Relaxed structures: I-42d SiO2(110) on P63mc InN(10-10)

3 cells of SiO2(110) on 4 of InN(10-10), with [1-10] along [1-210]; the film is strained by +4.6% and +2.5% in the plane and −2.7% along its normal. The learned potential PET-MAD placed the film on the substrate, for up to three pairs of terminations. DFT then relaxed up to 6 Å on each side of the interface, with the rest of the substrate held and the rest of the film rigid, and the same atoms of each slab alone.

The strained slab of I-42d SiO2(110) alone (66 O and 33 Si atoms), relaxed in r2SCAN+rVV10:
99
Lattice="-7.0808 0 0 -3.5404 -11.4461 0 0 0 32" pbc="T T F"
O -3.014 -5.705 6.986
O -7.656 -5.016 8.126
Si -2.176 -4.829 8.139
O -6.726 -1.421 8.141
O -3.601 -8.223 8.197
Si -3.787 -6.601 8.164
O -5.371 -6.321 8.248
O -2.443 -3.232 8.237
O -3.972 -1.018 8.172
Si -5.5 -0.533 8.219
O -9.089 -10.373 8.394
Si -6.585 -5.708 9.124
Si -3.107 -2.041 9.121
Si -3.063 -9.401 9.197
O -2.919 -5.765 9.312
O -4.157 -10.39 9.86
O -7.391 -6.872 9.884
O -2.162 -1.092 10.014
O -4.153 -2.782 10.082
O -5.991 -4.67 10.207
O -9.399 -8.61 10.373
Si -1.201 -0.097 10.861
Si -8.233 -7.684 10.982
Si -4.825 -3.896 11.017
O -7.144 -1.054 11.531
O -7.154 -8.702 11.586
O -3.744 -4.905 11.621
O -5.513 -10.714 12.04
O -8.911 -6.727 12.099
O -5.454 -3.059 12.237
Si -6.619 -9.707 12.702
Si -3.079 -5.892 12.702
Si -6.619 -2.076 12.702
O -7.831 -10.655 13.206
O -4.291 -6.839 13.206
O -7.831 -3.024 13.206
O -6.064 -8.743 13.878
O -2.523 -4.928 13.878
O -6.064 -1.113 13.878
Si -4.85 -7.799 14.383
Si -1.31 -3.984 14.383
Si -4.85 -0.169 14.383
O -3.639 -8.745 14.89
O -7.179 -4.93 14.89
O -3.639 -1.114 14.89
O -8.945 -10.648 15.556
O -5.404 -6.833 15.556
O -1.864 -3.017 15.556
Si -3.079 -9.707 16.064
Si -6.619 -5.892 16.064
Si -3.079 -2.076 16.064
O -4.291 -10.655 16.568
O -7.831 -6.839 16.568
O -4.291 -3.024 16.568
O -9.604 -8.743 17.24
O -6.064 -4.928 17.24
O -2.523 -1.113 17.24
Si -8.39 -7.799 17.745
Si -4.85 -3.984 17.745
Si -1.31 -0.169 17.745
O -7.179 -8.745 18.252
O -3.639 -4.93 18.252
O -7.179 -1.114 18.252
O -5.404 -10.648 18.918
O -8.945 -6.833 18.918
O -5.404 -3.017 18.918
Si -6.619 -9.707 19.426
Si -3.079 -5.892 19.426
Si -6.619 -2.076 19.426
O -7.831 -10.655 19.93
O -4.291 -6.839 19.93
O -7.831 -3.024 19.93
O -6.06 -8.747 20.606
O -2.519 -4.932 20.606
O -6.06 -1.117 20.606
Si -4.879 -7.766 21.121
Si -1.339 -3.951 21.121
Si -4.879 -0.135 21.121
O -3.678 -8.659 21.723
O -7.218 -4.844 21.723
O -3.678 -1.029 21.723
O -9.02 -10.597 22.246
O -5.48 -6.781 22.246
O -1.939 -2.966 22.246
Si -3.043 -9.599 22.867
Si -6.584 -5.784 22.867
Si -3.043 -1.968 22.867
O -4.231 -10.477 23.539
O -7.771 -6.661 23.539
O -4.231 -2.846 23.539
O -9.38 -8.654 23.948
O -5.84 -4.839 23.948
O -2.299 -1.024 23.948
Si -7.912 -8.094 24.261
Si -4.372 -4.279 24.261
Si -0.831 -0.464 24.261
O -6.812 -8.813 25.01
O -3.272 -4.998 25.01
O -6.812 -1.182 25.01
